Relaxed crystal structures

Mg3V2O5 (C2/m), relaxed in r2SCAN+U:
{"group": "C2/m", "cell": {"a": 10.068, "b": 2.975, "c": 7.387, "beta": 119.7}, "sites": [["Mg", "2a", 0, 0, 0], ["Mg", "4i", 0.6005, 0, 0.4017], ["V", "4i", 0.201, 0, 0.8015], ["O", "2c", 0, 0, 0.5], ["O", "4i", 0.1963, 0, 0.3038], ["O", "4i", 0.4073, 0, 0.1014]]}

Mg4V3O7 (R-3), relaxed in r2SCAN+U:
{"group": "R-3", "cell": {"a": 7.913, "c": 14.904}, "sites": [["Mg", "3a", 0, 0, 0], ["Mg", "3b", 0, 0, 0.5], ["Mg", "18f", 0.4289, 0.2869, 0.5002], ["V", "18f", 0.4274, 0.2831, -0.0002], ["O", "6c", 0, 0, 0.2462], ["O", "18f", 0.4332, 0.2869, 0.2472], ["O", "18f", 0.5728, 0.7163, 0.2457]]}

Mg7MnV6O14 (R-3), relaxed in r2SCAN+U:
{"group": "R-3", "cell": {"a": 7.926, "c": 15.017}, "sites": [["Mn", "3a", 0, 0, 0], ["Mg", "3b", 0, 0, 0.5], ["Mg", "18f", 0.4284, 0.2852, 0.5002], ["V", "18f", 0.4271, 0.283, 0.0001], ["O", "6c", 0, 0, 0.2464], ["O", "18f", 0.4268, 0.2861, 0.2445], ["O", "18f", 0.5717, 0.7156, 0.2463]]}

Mg7FeV6O14 (P-1), relaxed in r2SCAN+U:
{"group": "P-1", "cell": {"a": 6.756, "b": 6.775, "c": 6.777, "alpha": 71.54, "beta": 71.65, "gamma": 71.29}, "sites": [["Mg", "1a", 0, 0, 0], ["Mg", "2i", 0.1429, 0.2834, 0.5708], ["Mg", "2i", 0.2866, 0.5724, 0.143], ["Mg", "2i", 0.4288, 0.8548, 0.7134], ["Fe", "1h", 0.5, 0.5, 0.5], ["V", "2i", 0.0762, 0.6355, 0.7892], ["V", "2i", 0.217, 0.9347, 0.3499], ["V", "2i", 0.3581, 0.2167, 0.9246], ["O", "2i", 0.0309, 0.3143, 0.8885], ["O", "2i", 0.1115, 0.9647, 0.6809], ["O", "2i", 0.1771, 0.6047, 0.4613], ["O", "2i", 0.2511, 0.2588, 0.2522], ["O", "2i", 0.3183, 0.89, 0.0288], ["O", "2i", 0.3981, 0.5404, 0.8289], ["O", "2i", 0.4584, 0.1705, 0.6037]]}

LiMg6CrV6O14 (R-3), relaxed in r2SCAN+U:
{"group": "R-3", "cell": {"a": 7.887, "c": 14.844}, "sites": [["Cr", "3a", 0, 0, 0], ["Li", "3b", 0, 0, 0.5], ["Mg", "18f", 0.4229, 0.2821, 0.5006], ["V", "18f", 0.432, 0.2854, -0.0017], ["O", "6c", 0, 0, 0.2451], ["O", "18f", 0.4395, 0.2872, 0.2498], ["O", "18f", 0.5799, 0.7172, 0.2469]]}
